Relaxed surfaces of TiWO5 (C2/m)

Miller indices refer to the conventional cell with roughly a = 23.4 Å, b = 3.8 Å, c = 3.8 Å, beta = 90.5°. A slab's termination, or an adsorbate's site, needn't be the most stable one. Unless it was free, the lattice is the bulk crystal's, which may come from another functional.

A (100) slab (10 O, 2 Ti and 2 W atoms), relaxed in r2SCAN+rVV10:
14
Lattice="3.7096 0 0 0 3.8451 0 0 0 25.7625" pbc="T T F"
O 0 3.012 7.362
W 0 2.875 9.044
O 0 1.092 9.255
O 1.855 3.078 9.587
O 0 3.093 11.302
Ti 1.855 3.14 11.748
O 1.855 1.194 12.101
O 1.855 3.126 13.661
Ti 1.855 1.18 14.015
O 0 1.227 14.461
O 1.855 1.242 16.175
O 0 3.228 16.508
W 0 1.445 16.719
O 0 1.307 18.4

A (100) slab (20 O, 4 Ti and 4 W atoms), relaxed in r2SCAN+rVV10 with the first 16 atoms held:
28
Lattice="3.7096 0 0 0 3.8451 0 0 0 37.3761" pbc="T T F"
O 1.855 1.194 12.101
O 1.855 3.126 13.662
Ti 1.855 1.179 14.015
O 0 1.229 14.461
O 1.855 1.243 16.167
O 0 3.23 16.496
W 0 1.454 16.707
O 0 1.312 18.393
O 1.855 3.245 18.984
W 1.855 3.103 20.669
O 1.855 1.327 20.88
O 0 3.314 21.209
O 1.855 3.328 22.915
Ti 0 3.378 23.361
O 0 1.431 23.715
O 0 3.363 25.275
O 0 3.012 7.362
W 0 2.875 9.044
O 0 1.092 9.255
O 1.855 3.078 9.587
O 0 3.093 11.302
Ti 1.855 3.14 11.748
Ti 0 1.417 25.628
O 1.855 1.464 26.074
O 0 1.479 27.789
O 1.855 3.465 28.122
W 1.855 1.682 28.332
O 1.855 1.545 30.014
